Relaxed structures from a DFT study of these cases:
- Fe on Ga's site with added H near the interface of amorphous Al2O3 on amorphous InGaZnO4
- Fe on Ga's site near the interface of amorphous Al2O3 on amorphous InGaZnO4

They can include metastable forms and reference structures, such as a clean host or a free molecule. Learned potentials proposed many of the starting structures, and made any amorphous part.

A periodic cell (Al52FeGa19HIn20O158Zn20, charge +3, net moment 1 μB), relaxed in r2SCAN:
271
Lattice="11 0 0 0 11 0 0 0 25.6374" pbc="T T T"
Ga 8.333 3.713 0.074
O 7.618 9.428 0.159
O 0.288 9.873 0.241
In 2.641 3.975 0.524
Zn 3.506 0.533 0.709
O 5.79 7.162 0.692
Zn 6.794 10.989 0.855
In 9.44 9.043 1.037
Ga 5.737 5.274 1.112
In 3.644 7.524 1.09
O 1.439 7.702 1.127
O 5.803 3.181 1.179
O 9.038 5.195 1.159
In 0.043 6.119 1.187
O 3.888 5.4 1.338
Zn 0.125 2.862 1.585
O 9.167 3.005 1.607
O 3.35 9.791 1.607
O 0.247 0.948 1.682
O 2.987 2.183 1.653
Zn 1.476 9.605 1.849
O 0.989 4.453 2.172
O 5.719 0.251 2.426
O 8.739 10.548 2.442
O 9.649 7.476 2.499
Ga 5.833 2.097 2.596
O 6.429 5.516 2.889
Zn 8.449 5.815 3.038
Ga 10.317 0.247 3.095
O 4.322 7.691 3.107
Ga 2.849 2.014 3.472
O 0.371 9.695 3.471
In 4.244 9.863 3.544
Zn 8.903 2.877 3.565
O 7.272 1.99 3.71
O 1.052 6.69 3.655
O 4.616 2.653 3.901
Zn 5.006 4.679 4.001
Ga 1.356 4.859 3.979
Ga 10.725 7.935 3.957
O 2.858 0.34 4.171
In 7.364 10.887 4.177
O 9.388 4.548 4.295
Zn 2.871 7.097 4.251
In 6.029 7.309 4.336
O 1.621 3.003 4.367
O 10.113 1.443 4.476
O 6.005 9.372 4.53
O 3.219 5.176 4.571
O 7.937 6.874 5.002
Zn 1.552 10.147 5.042
O 2.923 8.802 5.128
O 6.195 4.185 5.534
O 8.77 10.069 5.51
Ga 5.63 2.422 5.576
Zn 0.105 2.977 5.652
O 10.64 8.109 5.745
O 6.54 0.906 5.925
O 0.85 4.937 5.897
In 8.282 4.968 5.998
O 5.055 6.805 6.166
In 2.759 4.08 6.416
In 9.766 0.565 6.51
O 4.069 2.344 6.607
In 8.666 8.234 6.607
O 0.83 10.757 6.743
Zn 0.281 6.555 6.753
In 3.843 8.271 6.942
O 9.658 2.673 6.998
Zn 2.688 0.937 7.08
O 1.443 2.54 7.165
O 4.107 10.378 7.303
Zn 5.631 5.398 7.428
O 9.4 6.301 7.404
O 1.712 7.713 7.639
In 6.318 10.81 7.649
O 7.394 4.466 7.826
O 7.03 8.805 7.821
Ga 0.821 9.339 7.95
O 8.378 0.444 8.124
O 3.965 4.525 8.062
In 8.02 2.572 8.515
O 6.008 1.91 8.633
Ga 4.341 2.739 8.593
O 10.102 9.079 8.608
In 0.157 3.028 8.75
Zn 8.534 5.523 9.044
O 3.289 1.179 9.097
O 4.133 8.292 9.068
Ga 3.844 10.218 9.201
O 5.923 6.106 9.342
O 10.896 1.074 9.439
O 1.943 9.775 9.439
Zn 2.243 7.6 9.595
O 9.395 3.801 9.681
In 6.265 8.147 9.667
O 5.648 10.395 9.79
O 1.57 3.827 10.019
In 9.296 10.931 9.968
Zn 1.61 0.606 10.068
Ga 10.006 7.957 10.121
O 8.372 7.08 10.23
O 4.48 3.458 10.449
Ga 4.709 5.312 10.415
O 0.461 6.926 10.386
Zn 6.037 1.269 10.514
O 7.993 1.496 10.563
O 2.988 6.138 10.662
Ga 2.811 3.06 11.231
O 9.755 9.408 11.295
In 0.899 5.195 11.529
H 3.027 6.419 11.596
O 2.16 1.415 11.687
In 9.087 2.786 11.748
O 6.195 8.529 11.907
Zn 8.046 6.404 12.044
O 3.663 9.336 11.994
O 5.263 6.046 12.128
O 5.202 1.278 12.223
O 10.896 3.5 12.318
Fe 4.603 7.732 12.305
O 8.134 4.589 12.396
Zn 5.199 10.408 12.474
O 2.658 4.268 12.6
O 10.059 0.938 12.736
Ga 0.873 1.271 12.973
Ga 9.886 9.162 13.122
O 3.221 7.27 13.345
O 8.479 7.825 13.321
Ga 2.304 9.12 13.267
O 0.571 8.32 13.362
Zn 4.217 4.889 13.466
O 0.269 5.633 13.548
Ga 5.907 2.11 13.652
O 7.763 2.227 13.67
O 1.57 10.761 13.815
Ga 6.839 8.446 13.855
O 5.841 3.914 14.001
Al 7.734 4.095 14.042
Al 0.023 3.961 14.096
O 6.366 10.199 14.096
O 0.865 2.402 14.381
Al 0.573 6.99 14.554
O 9.531 10.015 14.691
In 9.321 1.151 14.788
O 9.386 3.709 14.876
O 7.509 5.616 15.021
O 3.129 9.208 15.029
O 5.762 7.608 15.222
O 5.326 1.476 15.329
Al 3.624 7.498 15.296
O 4.121 5.72 15.357
Al 1.974 10.466 15.541
O 1.956 6.749 15.575
O 10.263 7.295 15.675
Al 6.221 10.979 15.678
O 3.063 3.426 15.818
Al 5.844 5.705 15.776
O 0.65 4.281 15.954
Al 8.695 6.537 16.01
Al 1.414 2.511 16.084
Al 2.391 5.059 16.052
O 7.838 0.43 16.231
Al 9.871 9.025 16.161
O 2.283 0.99 16.288
O 8.184 8.271 16.314
O 0.552 9.697 16.318
Al 4.615 2.794 16.364
O 10.563 1.919 16.6
Al 9.835 3.63 16.689
O 5.781 4.117 16.731
O 5.568 9.77 16.789
Al 6.536 8.222 16.921
O 8.983 5.218 17.185
O 8.127 2.895 17.33
O 3.922 7.691 17.253
O 6.652 6.388 17.372
Al 7.299 4.418 17.599
O 2.781 10.173 17.74
Al 7.921 1.228 17.799
O 2.324 5.281 17.832
Al 4.237 9.321 17.846
O 4.338 1.954 17.874
Al 1.044 9.6 18.008
Al 2.687 1.065 18.11
O 1.593 2.596 18.053
Al 2.726 6.906 18.312
O 1.286 7.896 18.435
O 10.126 9.13 18.386
O 10.436 3.661 18.506
Al 10.918 1.811 18.573
O 6.517 0.563 18.664
O 6.78 8.507 18.706
O 0.874 0.191 18.805
O 9.336 0.881 18.793
Al 1.204 4.266 18.791
Al 7.222 6.793 19.143
Al 10.668 7.501 19.238
O 7.472 4.791 19.333
O 8.985 6.821 19.345
Al 5.14 1.558 19.42
Al 9.415 4.999 19.366
O 0.179 5.755 19.626
O 4.605 9.38 19.637
Al 9.504 10.326 19.59
Al 6.429 9.985 19.781
O 3.402 0.947 19.859
O 3.52 6.746 19.872
O 0.502 1.925 20.404
O 5.959 2.858 20.432
O 2.067 4.133 20.365
O 5.987 6.427 20.381
O 8.045 10.163 20.507
Al 1.029 0.209 20.671
Al 4.866 7.792 20.73
Al 6.125 4.669 20.799
O 5.616 0.389 20.902
O 0.144 8.072 20.88
O 2.194 9.836 20.871
Al 3.847 10.567 20.936
O 9.63 4.378 21.012
Al 2.971 5.52 21.024
O 10.523 10.298 21.01
Al 1.424 2.904 21.489
O 6.206 8.814 21.465
Al 0.054 5.501 21.621
O 4.375 4.629 21.695
Al 6.519 1.725 21.763
O 1.664 6.406 21.849
Al 1.754 8.284 21.796
O 3.635 8.129 22.026
Al 7.639 9.554 22.119
O 8.198 2.153 22.303
O 7.144 4.752 22.314
Al 8.721 3.903 22.401
O 0.999 0.502 22.5
O 2.786 2.374 22.513
O 0.612 3.988 22.591
O 9.964 6.186 22.772
Al 10.652 10.214 22.844
O 3.913 10.883 22.78
Al 4.165 3.374 22.948
O 9.118 9.076 22.947
O 7.07 0 23.138
O 5.607 2.346 23.15
Al 2.485 0.791 23.319
O 0.851 8.906 23.293
Al 6.639 5.718 23.718
O 5.097 6.415 23.673
Al 9.377 7.463 23.694
Al 4.187 7.857 23.658
Al 8.383 1.162 23.806
Al 5.363 10.765 23.797
O 9.945 0.393 24.142
O 9.339 3.851 24.108
O 7.676 7.109 24.16
Al 0.133 3.934 24.27
O 5.393 9.066 24.269
O 4.087 3.453 24.708
O 2.861 7.995 24.765
O 2.123 0.505 24.973
Al 1.083 8.368 25.02
Al 5.714 2.585 25.067
O 6.722 4.595 25.122
O 7.553 1.96 25.162
O 1.051 5.096 25.212
O 10.311 7.601 25.215
Al 6.615 8.136 25.168
O 5.229 0.75 25.282
O 0.455 2.514 25.253
Al 0.384 0.703 25.463

A periodic cell (Al52FeGa19HIn20O158Zn20, charge +3, net moment 1 μB), relaxed in r2SCAN:
271
Lattice="11 0 0 0 11 0 0 0 25.6374" pbc="T T T"
Ga 8.267 3.723 0.098
O 7.575 9.462 0.202
O 0.269 9.891 0.221
In 2.604 3.969 0.49
Zn 6.823 0.136 0.744
Zn 3.494 0.553 0.674
O 5.722 7.188 0.658
In 9.41 9.08 1.038
Ga 5.698 5.303 1.083
In 3.604 7.537 1.074
O 1.415 7.718 1.127
O 5.802 3.214 1.164
O 8.993 5.203 1.169
In 0.012 6.136 1.2
O 3.848 5.401 1.328
Zn 0.096 2.873 1.599
O 9.134 3.005 1.62
O 3.329 9.838 1.619
O 0.261 0.957 1.685
O 3.003 2.203 1.66
Zn 1.454 9.635 1.819
O 0.945 4.467 2.207
O 5.772 0.289 2.402
O 9.636 7.504 2.513
O 8.752 10.589 2.458
Ga 5.815 2.132 2.583
O 6.402 5.555 2.869
Zn 8.431 5.837 3.035
Ga 10.329 0.273 3.1
O 4.306 7.718 3.092
Ga 2.85 2.041 3.47
O 0.382 9.72 3.477
In 4.247 9.899 3.521
Zn 8.893 2.896 3.572
O 1.043 6.71 3.681
O 7.22 2.075 3.766
O 4.612 2.695 3.907
Zn 4.988 4.715 3.979
Ga 1.341 4.878 3.997
Ga 10.724 7.968 3.956
In 7.35 10.925 4.14
O 2.899 0.391 4.232
Zn 2.861 7.128 4.234
O 9.386 4.575 4.292
In 6.022 7.34 4.305
O 1.645 3.027 4.407
O 10.117 1.479 4.476
O 5.998 9.402 4.52
O 3.213 5.208 4.598
O 7.925 6.891 4.992
Zn 1.561 10.186 5.029
O 2.918 8.831 5.118
Ga 5.687 2.461 5.539
O 6.183 4.252 5.543
O 8.755 10.097 5.487
Zn 0.136 2.98 5.685
O 10.64 8.139 5.752
O 6.573 0.941 5.939
O 0.856 4.95 5.932
In 8.306 4.992 5.998
O 5.056 6.833 6.144
In 2.782 4.107 6.428
In 9.754 0.586 6.489
O 4.136 2.416 6.648
In 8.659 8.256 6.566
O 0.826 10.791 6.732
Zn 0.282 6.58 6.757
In 3.841 8.297 6.914
Zn 2.731 0.957 7.046
O 9.701 2.682 7.023
O 1.501 2.571 7.21
Zn 5.685 5.413 7.349
O 4.148 10.406 7.278
O 9.394 6.332 7.406
O 1.714 7.729 7.639
In 6.356 10.822 7.642
O 7.416 4.455 7.822
O 7.044 8.819 7.791
Ga 0.813 9.354 7.912
O 8.413 0.454 8.139
O 3.996 4.567 8.138
In 8.052 2.575 8.545
Ga 4.379 2.68 8.614
O 10.108 9.12 8.623
O 6.046 1.87 8.693
In 0.199 3.082 8.783
Zn 8.545 5.53 9.04
O 4.155 8.316 9.024
O 3.309 1.144 9.087
Ga 3.87 10.225 9.17
O 5.889 6.112 9.305
O 1.949 9.791 9.395
O 10.931 1.15 9.519
Zn 2.215 7.691 9.631
In 6.276 8.132 9.615
O 9.417 3.83 9.683
O 5.681 10.333 9.817
O 1.632 3.961 10.017
Ga 4.419 5.275 9.997
In 9.354 10.95 9.982
Zn 1.641 0.596 10.078
Ga 9.978 7.979 10.113
O 8.332 7.105 10.224
O 4.427 3.444 10.427
O 0.444 6.96 10.367
Zn 6.107 1.189 10.568
O 8.043 1.502 10.588
O 3.125 6.422 10.78
Ga 2.784 3.092 11.256
O 9.76 9.409 11.316
In 0.97 5.312 11.552
O 2.169 1.44 11.694
In 9.155 2.788 11.773
Fe 4.336 7.395 11.901
O 3.471 9.149 11.886
Zn 8.032 6.356 12.033
O 5.211 5.943 12.064
O 5.902 8.387 12.056
O 5.219 1.144 12.243
O 10.918 3.628 12.298
O 8.123 4.557 12.395
Zn 5.036 10.255 12.448
O 2.705 4.342 12.605
O 10.116 0.974 12.755
Ga 0.923 1.256 13.024
Ga 9.84 9.092 13.141
H 2.717 6.308 13.271
O 8.395 7.823 13.258
Ga 2.227 9.133 13.259
Zn 4.347 4.683 13.445
O 3.18 7.16 13.381
O 0.544 8.291 13.419
O 0.437 5.666 13.609
Ga 5.978 1.964 13.665
O 7.826 2.174 13.701
Ga 6.747 8.395 13.845
O 1.607 10.765 13.87
O 5.901 3.782 13.975
Al 0.066 3.998 14.103
Al 7.761 4.063 14.056
O 6.298 10.159 14.075
O 0.972 2.485 14.33
Al 0.568 7.004 14.68
O 9.54 9.955 14.702
In 9.334 1.069 14.811
O 9.423 3.77 14.856
O 7.475 5.603 15.004
O 3.155 9.144 14.956
O 5.707 7.59 15.225
O 4.146 5.679 15.313
O 5.344 1.427 15.352
Al 3.686 7.481 15.399
O 2 6.745 15.628
Al 2.043 10.409 15.618
O 10.213 7.241 15.734
Al 6.206 10.911 15.679
O 3.102 3.39 15.786
Al 5.846 5.686 15.82
O 0.694 4.269 16.008
Al 1.43 2.501 16.062
Al 2.461 5.026 16.064
Al 8.626 6.497 16.087
O 7.831 0.315 16.228
Al 9.857 8.99 16.216
O 2.291 0.986 16.273
O 8.154 8.26 16.311
O 0.575 9.62 16.312
Al 4.62 2.742 16.386
O 10.555 1.866 16.482
Al 9.801 3.55 16.678
O 5.77 4.09 16.737
O 5.529 9.73 16.787
Al 6.522 8.216 16.948
O 8.914 5.118 17.19
O 8.077 2.785 17.261
O 3.947 7.654 17.293
O 6.663 6.391 17.353
Al 7.279 4.294 17.636
O 2.784 10.145 17.628
Al 7.898 1.131 17.79
O 2.52 5.213 17.827
O 4.319 1.931 17.904
Al 4.228 9.294 17.884
O 1.566 2.575 18.026
Al 1.047 9.58 18.023
Al 2.665 1.048 18.115
Al 2.738 6.857 18.364
O 10.156 9.088 18.375
O 10.339 3.5 18.484
O 1.383 7.948 18.538
Al 10.903 1.769 18.606
Al 1.171 4.288 18.639
O 6.483 0.506 18.656
O 9.339 0.787 18.738
O 6.745 8.492 18.72
O 0.905 0.186 18.786
O 0.131 5.731 18.862
Al 9.47 5.034 19.208
Al 7.216 6.774 19.151
Al 10.711 7.42 19.221
O 7.463 4.752 19.332
O 8.959 6.835 19.292
Al 5.118 1.499 19.455
Al 9.485 10.256 19.597
O 4.57 9.34 19.653
Al 6.397 9.962 19.812
O 3.382 0.853 19.857
O 3.474 6.726 19.957
O 1.894 4.23 20.331
O 0.467 1.892 20.413
O 5.968 2.824 20.412
O 5.964 6.4 20.362
O 8.02 10.142 20.501
Al 0.977 0.176 20.687
Al 6.15 4.637 20.784
Al 4.856 7.758 20.766
O 2.078 9.748 20.826
O 5.615 0.364 20.917
O 9.768 4.681 20.932
O 0.132 7.473 20.943
O 10.472 10.295 21.014
Al 3.755 10.45 20.96
Al 2.956 5.457 21.07
Al 1.291 2.987 21.461
O 6.206 8.794 21.48
Al 6.575 1.726 21.75
O 4.386 4.561 21.652
Al 1.67 8.155 21.748
Al 0.062 5.782 21.785
O 3.619 8.261 22.002
O 1.832 6.281 22.146
Al 7.626 9.581 22.128
O 8.238 2.299 22.248
O 7.187 4.823 22.293
Al 8.877 4.15 22.391
O 0.983 0.434 22.509
O 2.685 2.425 22.477
O 0.456 3.98 22.621
Al 10.62 10.186 22.821
O 3.869 10.927 22.761
Al 4.131 3.334 22.906
O 9.82 5.981 23.042
O 9.083 9.043 22.968
O 7.102 0.094 23.093
O 5.592 2.33 23.125
Al 2.446 0.832 23.295
O 0.769 8.817 23.26
O 5.05 6.474 23.59
Al 4.153 7.934 23.629
Al 6.586 5.757 23.682
Al 5.361 10.851 23.73
Al 8.455 1.345 23.761
Al 9.305 7.449 23.762
O 9.942 0.435 24.135
O 9.301 3.686 24.167
O 7.606 7.139 24.2
O 5.382 9.142 24.234
Al 0.084 3.935 24.309
O 4.053 3.45 24.673
O 2.847 8.067 24.771
O 2.11 0.528 24.956
Al 5.683 2.615 25.036
Al 1.055 8.377 25.001
O 6.67 4.616 25.088
O 7.513 1.944 25.183
O 1.003 5.116 25.236
Al 6.563 8.202 25.172
O 5.192 0.789 25.252
O 0.505 2.541 25.297
O 10.268 7.621 25.256
Al 0.375 0.72 25.442

A periodic cell (Al52FeGa19HIn20O158Zn20, charge +4), relaxed in r2SCAN:
271
Lattice="11 0 0 0 11 0 0 0 25.6374" pbc="T T T"
Ga 8.277 3.75 0.246
O 7.559 9.476 0.216
O 0.255 9.902 0.212
In 2.574 3.954 0.499
O 5.68 7.175 0.629
Zn 6.926 0.234 0.703
Zn 3.519 0.553 0.667
In 9.398 9.09 1.03
Ga 5.677 5.292 1.064
O 8.968 5.304 1.086
In 3.562 7.521 1.077
O 1.383 7.724 1.135
O 5.823 3.234 1.159
In 10.962 6.136 1.163
O 3.828 5.387 1.347
O 9.105 2.767 1.614
Zn 0.03 2.878 1.623
O 3.316 9.842 1.618
O 0.364 0.952 1.712
O 3.055 2.199 1.663
Zn 1.438 9.659 1.815
O 0.929 4.47 2.186
O 5.805 0.305 2.382
O 8.747 10.638 2.42
O 9.628 7.542 2.508
Ga 5.772 2.144 2.567
O 6.387 5.571 2.849
Zn 8.433 5.835 2.937
Ga 10.325 0.306 3.071
O 4.3 7.721 3.079
Ga 2.834 2.048 3.464
Zn 8.862 2.892 3.519
O 0.366 9.741 3.474
In 4.242 9.917 3.5
O 1.024 6.709 3.696
O 7.146 2.147 3.809
O 4.586 2.732 3.896
Zn 4.949 4.74 3.927
Ga 10.718 7.988 3.94
Ga 1.312 4.877 3.989
In 7.334 10.949 4.098
O 9.386 4.581 4.221
Zn 2.845 7.129 4.197
O 2.918 0.419 4.274
In 6.034 7.353 4.264
O 1.618 3.031 4.384
O 10.099 1.498 4.461
O 5.984 9.419 4.51
O 3.191 5.221 4.592
O 7.937 6.908 4.947
Zn 1.541 10.217 5.011
O 2.882 8.841 5.062
O 8.753 10.098 5.415
Ga 5.737 2.493 5.476
O 6.175 4.312 5.512
Zn 0.169 2.965 5.694
O 10.643 8.149 5.746
O 6.628 0.982 5.939
O 0.857 4.954 5.948
In 8.337 5.021 5.928
O 5.058 6.845 6.103
In 9.738 0.584 6.43
In 2.811 4.156 6.452
In 8.655 8.266 6.496
O 4.188 2.465 6.62
Zn 0.28 6.593 6.747
O 0.804 10.813 6.716
In 3.843 8.333 6.826
Zn 2.787 1.003 6.961
O 9.755 2.667 7.036
O 1.553 2.598 7.226
O 4.143 10.452 7.198
Zn 5.688 5.388 7.264
O 9.372 6.347 7.389
O 1.707 7.753 7.63
In 6.372 10.854 7.603
O 7.451 4.413 7.728
O 7.055 8.848 7.697
Ga 0.82 9.386 7.899
O 8.448 0.448 8.114
O 4.064 4.583 8.172
In 8.084 2.558 8.523
Ga 4.409 2.705 8.594
O 6.074 1.907 8.711
O 10.138 9.127 8.651
In 0.195 3.1 8.766
O 4.177 8.35 8.897
Zn 8.448 5.549 9.001
O 3.34 1.177 9.056
Ga 3.881 10.267 9.087
O 6.075 6.091 9.196
O 1.98 9.837 9.376
In 6.278 8.159 9.48
O 10.963 1.214 9.625
Zn 2.258 7.753 9.59
O 9.391 3.855 9.679
O 5.697 10.356 9.704
In 9.407 10.936 9.943
O 1.555 4.094 10.025
Zn 1.708 0.655 10.084
Ga 4.751 5.239 10.128
Ga 9.998 7.962 10.123
O 8.364 7.088 10.232
O 0.542 7.033 10.43
O 4.438 3.435 10.464
Zn 6.119 1.144 10.556
O 8.063 1.456 10.574
O 3.489 6.661 10.672
Ga 2.733 3.246 11.221
O 9.802 9.409 11.31
In 0.739 5.323 11.589
O 2.182 1.577 11.697
O 5.799 8.322 11.684
In 9.118 2.77 11.758
Fe 4.372 7.418 11.907
O 3.461 9.18 11.93
O 5.378 5.861 11.953
Zn 7.632 6.349 11.986
O 5.29 1.033 12.26
O 10.878 3.593 12.339
O 8.114 4.564 12.397
O 2.71 4.589 12.524
Zn 5.072 10.156 12.543
O 10.126 0.971 12.793
Ga 0.932 1.297 13.01
Ga 9.831 9.044 13.104
H 2.916 6.208 13.165
O 8.328 7.815 13.181
O 3.314 7.112 13.319
Ga 2.201 9.157 13.259
Zn 4.43 4.703 13.354
O 0.541 8.279 13.459
O 0.285 5.668 13.649
Ga 5.983 1.93 13.661
O 7.824 2.154 13.7
O 1.605 10.792 13.863
O 5.895 3.749 13.989
Al 7.762 4.049 14.051
O 6.302 10.068 14.147
Al 0.023 3.989 14.153
O 1.008 2.521 14.323
Ga 7.132 8.454 14.379
Al 0.516 6.993 14.721
O 9.445 9.878 14.68
In 9.323 1.035 14.802
O 9.391 3.739 14.889
O 7.463 5.59 15.012
O 3.127 9.116 14.952
O 4.14 5.662 15.302
O 5.684 7.557 15.307
O 5.335 1.41 15.353
Al 3.696 7.471 15.413
O 2 6.729 15.583
Al 2.038 10.412 15.608
Al 6.174 10.905 15.73
O 3.098 3.38 15.794
Al 5.832 5.654 15.828
O 10.155 7.245 15.81
O 0.681 4.264 16.018
Al 2.462 5.015 16.047
Al 1.429 2.495 16.062
O 7.827 0.274 16.238
Al 8.581 6.437 16.153
O 8.013 8.267 16.171
Al 9.841 9.007 16.242
O 2.297 0.983 16.268
O 0.546 9.638 16.283
Al 4.609 2.727 16.389
O 10.55 1.838 16.463
Al 9.773 3.497 16.696
O 5.758 4.076 16.756
O 5.493 9.715 16.825
Al 6.41 8.155 17.017
O 8.909 5.066 17.221
O 8.058 2.749 17.273
O 3.943 7.64 17.315
O 6.719 6.354 17.366
O 2.747 10.13 17.604
Al 7.261 4.251 17.671
Al 7.889 1.099 17.803
O 2.505 5.209 17.813
O 4.321 1.914 17.907
Al 4.18 9.293 17.909
O 1.556 2.558 18.023
Al 1.022 9.58 17.996
Al 2.661 1.046 18.113
O 10.095 9.079 18.314
Al 2.712 6.845 18.372
O 10.333 3.472 18.491
O 1.347 7.944 18.512
O 6.471 0.478 18.646
Al 10.899 1.747 18.63
Al 1.17 4.266 18.632
O 9.335 0.772 18.741
O 6.754 8.454 18.735
O 0.884 0.162 18.783
O 0.128 5.712 18.86
Al 9.464 5.003 19.205
Al 7.212 6.734 19.194
Al 10.697 7.4 19.2
O 8.96 6.818 19.271
O 7.463 4.73 19.357
Al 5.117 1.486 19.468
Al 9.467 10.244 19.601
O 4.551 9.308 19.654
O 3.348 0.846 19.845
Al 6.379 9.935 19.823
O 3.437 6.717 19.962
O 1.876 4.212 20.328
O 0.462 1.87 20.415
O 5.976 2.781 20.443
O 5.927 6.359 20.358
O 8.005 10.137 20.503
Al 0.985 0.15 20.682
Al 6.126 4.593 20.813
Al 4.839 7.735 20.78
O 2.092 9.727 20.822
O 5.564 0.329 20.882
O 9.761 4.691 20.929
O 0.122 7.449 20.935
O 10.48 10.253 21
Al 3.767 10.463 20.958
Al 2.937 5.439 21.069
Al 1.284 2.963 21.466
O 6.204 8.759 21.459
O 4.362 4.548 21.651
Al 6.588 1.643 21.819
Al 0.037 5.749 21.811
Al 1.674 8.165 21.766
O 3.603 8.214 22.021
O 1.793 6.269 22.133
Al 7.59 9.602 22.147
O 8.251 2.326 22.234
O 7.175 4.839 22.3
Al 8.853 4.167 22.38
O 0.982 0.427 22.493
O 2.675 2.421 22.486
O 0.433 3.963 22.618
Al 10.599 10.205 22.832
O 3.86 10.915 22.76
Al 4.12 3.334 22.925
O 6.992 0.096 23.012
O 9.066 9.059 22.974
O 5.594 2.369 23.13
O 9.771 5.935 23.067
O 0.756 8.823 23.249
Al 2.443 0.82 23.293
O 5.016 6.433 23.596
Al 6.576 5.755 23.702
Al 4.139 7.91 23.651
Al 9.273 7.449 23.762
Al 5.344 10.831 23.752
Al 8.681 1.686 23.852
O 9.988 0.509 24.148
O 9.304 3.533 24.181
O 7.573 7.16 24.188
O 5.356 9.121 24.245
Al 0.096 3.92 24.319
O 4.045 3.462 24.688
O 2.817 8.046 24.77
O 2.124 0.514 24.953
Al 5.696 2.628 25.023
Al 1.032 8.383 25.002
O 6.687 4.61 25.088
O 5.193 0.802 25.249
O 7.507 1.954 25.191
O 0.99 5.136 25.207
O 10.262 7.641 25.226
Al 6.553 8.219 25.193
O 0.565 2.559 25.326
Al 0.413 0.73 25.471
